Relaxed surfaces of BaSrNb2O6 (Fm-3m)

Miller indices refer to the conventional cell with roughly a = 8.1 Å. A slab's termination, or an adsorbate's site, needn't be the most stable one. Unless it was free, the lattice is the bulk crystal's, which may come from another functional.

A (100) slab with Ba2O4 beyond the crystal's formula (Ba8Nb12O40Sr6), relaxed in r2SCAN:
66
Lattice="8.139 0 0 0 8.139 0 0 0 28.0084" pbc="T T F"
Ba 0 0 7.958
O 1.8 2.263 8.011
O 6.339 2.263 8.011
Ba 4.069 4.069 7.955
O 1.8 5.876 8.011
O 6.339 5.876 8.011
Sr 0 4.069 8.256
O 1.976 0 9.916
O 6.163 0 9.916
Nb 2.049 2.02 9.893
Nb 6.09 2.02 9.893
O 4.069 2.093 9.903
O 4.069 6.046 9.903
Nb 2.049 6.118 9.893
Nb 6.09 6.118 9.893
O 0 2.004 10.086
O 2.065 4.069 10.074
O 6.074 4.069 10.074
O 0 6.135 10.086
Sr 0 0 11.95
Ba 4.069 0 11.922
Sr 4.069 4.069 11.931
O 2.086 2.005 11.963
O 6.053 2.005 11.963
Ba 0 4.069 12
O 2.086 6.134 11.963
O 6.053 6.134 11.963
O 2.035 0 14.004
O 6.104 0 14.004
O 0 2.023 13.969
Nb 2.035 2.026 14.004
O 4.069 2.023 14.039
Nb 6.104 2.026 14.004
O 2.035 4.069 14.004
O 6.104 4.069 14.004
O 0 6.116 13.969
Nb 2.035 6.113 14.004
O 4.069 6.116 14.039
Nb 6.104 6.113 14.004
O 1.983 2.005 16.046
O 6.156 2.005 16.046
Ba 4.069 4.069 16.008
O 1.983 6.134 16.046
O 6.156 6.134 16.046
Ba 0 0 16.087
Sr 4.069 0 16.059
Sr 0 4.069 16.078
O 4.069 2.004 17.923
O 2.004 4.069 17.935
O 6.134 4.069 17.935
O 4.069 6.135 17.923
O 2.093 0 18.092
O 6.045 0 18.092
Nb 2.02 2.02 18.115
Nb 6.118 2.02 18.115
O 0 2.093 18.105
O 0 6.046 18.105
Nb 2.02 6.118 18.115
Nb 6.118 6.118 18.115
Sr 4.069 4.069 19.753
O 2.27 2.263 19.997
O 5.869 2.263 19.997
O 2.27 5.876 19.997
O 5.869 5.876 19.997
Ba 4.069 0 20.05
Ba 0 4.069 20.053

A (100) slab with O4 beyond the crystal's formula (Ba6Nb12O40Sr6), relaxed in r2SCAN:
64
Lattice="8.139 0 0 0 8.139 0 0 0 28.0084" pbc="T T F"
Ba 0 0 7.886
O 2.123 1.65 8.055
O 6.016 1.65 8.055
O 2.123 6.489 8.055
O 6.016 6.489 8.055
Sr 4.069 0 8.176
Nb 2.041 2.066 9.824
Nb 6.097 2.066 9.824
Nb 2.041 6.073 9.824
Nb 6.097 6.073 9.824
O 0 1.993 9.993
O 2.064 4.069 10.023
O 6.075 4.069 10.023
O 0 6.146 9.993
O 4.069 2.01 10.072
O 4.069 6.129 10.072
O 2.001 0 10.198
O 6.138 0 10.198
Sr 4.069 4.069 11.835
Sr 0 0 11.881
Ba 0 4.069 11.922
Ba 4.069 0 11.995
O 2.033 2.074 12.035
O 6.106 2.074 12.035
O 2.033 6.065 12.035
O 6.106 6.065 12.035
O 2.035 0 14.004
O 6.104 0 14.004
O 0 2.04 13.998
Nb 2.035 2.047 14.004
O 4.069 2.04 14.01
Nb 6.104 2.047 14.004
O 2.035 4.069 14.004
O 6.104 4.069 14.004
O 0 6.099 13.998
Nb 2.035 6.092 14.004
O 4.069 6.099 14.01
Nb 6.104 6.092 14.004
Ba 0 0 16.014
O 2.037 2.074 15.974
O 6.102 2.074 15.974
O 2.037 6.065 15.974
O 6.102 6.065 15.974
Sr 4.069 0 16.127
Ba 4.069 4.069 16.086
Sr 0 4.069 16.173
O 2.068 0 17.81
O 6.071 0 17.81
O 0 2.01 17.937
O 0 6.129 17.937
O 4.069 1.993 18.015
O 2.005 4.069 17.986
O 6.134 4.069 17.986
O 4.069 6.146 18.015
Nb 2.028 2.066 18.184
Nb 6.111 2.066 18.184
Nb 2.028 6.073 18.184
Nb 6.111 6.073 18.184
Sr 0 0 19.832
O 1.946 1.65 19.953
O 6.193 1.65 19.953
O 1.946 6.489 19.953
O 6.193 6.489 19.953
Ba 4.069 0 20.123

A (100) slab with Ba2Nb2O8 beyond the crystal's formula (Ba4Nb6O20Sr2), relaxed in r2SCAN:
32
Lattice="5.7551 0 0 0 5.7551 0 0 0 28.0084" pbc="T T F"
Ba 0 0 7.907
O 2.878 0 8.01
O 0 2.878 8.01
Nb 2.878 0 9.814
Nb 0 2.878 9.814
O 1.388 1.388 10.053
O 4.367 1.388 10.053
O 1.388 4.367 10.053
O 4.367 4.367 10.053
Sr 0 0 11.912
Ba 2.878 2.878 11.898
O 2.878 0 12.041
O 0 2.878 12.041
Nb 2.878 0 14.004
O 1.439 1.439 14.004
O 4.316 1.439 14.004
Nb 0 2.878 14.004
O 1.439 4.316 14.004
O 4.316 4.316 14.004
O 2.878 0 15.967
O 0 2.878 15.967
Ba 0 0 16.11
Sr 2.878 2.878 16.096
O 1.489 1.489 17.955
O 4.266 1.489 17.955
O 1.489 4.266 17.955
O 4.266 4.266 17.955
Nb 2.878 0 18.195
Nb 0 2.878 18.195
O 2.878 0 19.999
O 0 2.878 19.999
Ba 2.878 2.878 20.102
